Relaxed surfaces of KW19N30 (P-6)

Miller indices refer to the conventional cell with roughly a = 5.0 Å, c = 26.9 Å. A slab's termination, or an adsorbate's site, needn't be the most stable one. Unless it was free, the lattice is the bulk crystal's, which may come from another functional.

A (0001) slab (2 K, 60 N and 38 W atoms), relaxed in r2SCAN:
100
Lattice="5.0054 0 0 0 8.6695 0 0 0 42.5233" pbc="T T F"
K 2.508 7.221 8.05
N 0.819 1.395 10.081
N 3.309 2.924 10.081
N 0.867 4.353 10.083
N 3.314 5.765 10.064
N 0.819 7.253 10.058
N 3.374 8.653 10.062
W 1.724 0.001 11.218
W 4.142 1.489 11.185
W 1.636 2.842 11.189
W 4.223 4.336 11.188
W 1.64 5.83 11.223
W 4.15 7.178 11.219
N 3.396 0.007 12.519
N 0.803 1.403 12.523
N 3.307 2.939 12.515
N 0.892 4.328 12.522
N 3.311 5.723 12.518
N 0.807 7.276 12.524
W 0.002 0.01 13.663
W 2.502 4.326 13.659
N 1.601 0.002 15.002
N 4.205 1.388 15.003
N 1.704 2.946 15.003
N 4.105 4.333 15.002
N 1.703 5.72 15
N 4.204 7.285 15.001
W 3.282 0 16.256
W 0.862 1.492 16.257
W 3.365 2.842 16.257
W 0.78 4.335 16.254
W 3.365 5.827 16.253
W 0.861 7.177 16.253
N 4.197 1.399 17.527
N 1.695 2.935 17.527
N 4.12 4.336 17.526
N 1.695 5.735 17.525
N 4.198 7.269 17.525
N 1.616 8.668 17.526
W 2.503 4.336 18.737
W 0 8.668 18.738
N 3.396 -0.001 19.995
N 0.805 1.394 19.995
N 3.308 2.941 19.995
N 0.893 4.335 19.995
N 3.308 5.729 19.995
N 0.805 7.275 19.995
W 1.719 0 21.262
W 4.146 1.489 21.261
W 1.643 2.846 21.261
W 4.222 4.335 21.261
W 1.643 5.823 21.262
W 4.146 7.181 21.262
N 3.396 0.001 22.528
N 0.805 1.394 22.528
N 3.308 2.94 22.528
N 0.893 4.334 22.528
N 3.308 5.729 22.529
N 0.805 7.276 22.529
W 0.001 0.001 23.786
W 2.503 4.334 23.785
N 1.617 0.001 24.997
N 4.198 1.4 24.999
N 1.695 2.934 24.998
N 4.119 4.334 24.997
N 1.695 5.734 24.996
N 4.197 7.27 24.997
W 3.283 0 26.269
W 0.862 1.492 26.27
W 3.364 2.842 26.27
W 0.78 4.335 26.267
W 3.365 5.827 26.266
W 0.862 7.177 26.266
N 4.205 1.385 27.523
N 1.701 2.95 27.522
N 4.104 4.337 27.522
N 1.702 5.723 27.52
N 4.206 7.281 27.52
N 1.602 8.667 27.521
W 2.505 4.345 28.861
W 0 8.661 28.864
N 0.808 1.388 30.005
N 3.31 2.941 29.999
N 0.893 4.342 30.005
N 3.305 5.738 30.001
N 0.805 7.274 30.008
N 3.395 8.663 30.002
W 1.72 0.001 31.335
W 4.142 1.495 31.3
W 1.648 2.844 31.304
W 4.227 4.336 31.305
W 1.64 5.824 31.338
W 4.138 7.176 31.334
N 3.37 0.018 32.441
N 3.321 5.73 32.442
N 0.807 7.259 32.443
N 0.811 1.43 32.459
N 3.321 2.919 32.465
N 0.872 4.319 32.461
K 0.005 2.886 34.473

A (0001) slab (1 K, 30 N and 19 W atoms), relaxed in r2SCAN with the first 33 atoms held:
50
Lattice="5.0054 0 0 -2.5027 4.3348 0 0 0 40.2315" pbc="T T F"
N 3.396 0 12.521
N 0.805 1.394 12.521
N -1.698 2.941 12.521
W 0 0 13.657
N 1.6 0 15.005
N -0.8 1.386 15.005
N 1.702 2.949 15.005
W 3.282 0 16.257
W 0.862 1.493 16.257
W -1.641 2.842 16.257
N 1.617 0 17.528
N -0.809 1.401 17.528
N 1.694 2.934 17.528
W 0 0 18.735
N 3.396 0 19.996
N 0.805 1.394 19.996
N -1.698 2.941 19.996
W 1.719 0 21.262
W -0.86 1.489 21.262
W 1.643 2.846 21.262
N 3.396 0 22.527
N 0.805 1.394 22.527
N -1.698 2.941 22.527
W 0 0 23.788
N 1.617 0 24.995
N -0.809 1.401 24.995
N 1.694 2.934 24.995
W 3.282 0 26.267
W 0.862 1.493 26.267
W -1.641 2.842 26.267
N 1.6 0 27.518
N -0.8 1.386 27.518
N 1.702 2.949 27.518
K 0 2.89 8.117
N 3.369 0.003 10.055
N 0.82 1.415 10.055
N 3.318 2.917 10.055
W 1.72 0.003 11.219
W 4.143 1.488 11.219
W 1.645 2.843 11.219
W 0 0 28.85
N 3.399 0 29.999
N 0.803 1.391 29.999
N -1.699 2.944 29.999
W 1.718 0 31.33
W -0.859 1.488 31.33
W 1.644 2.847 31.33
N 3.37 0 32.427
N 0.818 1.417 32.427
N -1.685 2.918 32.427
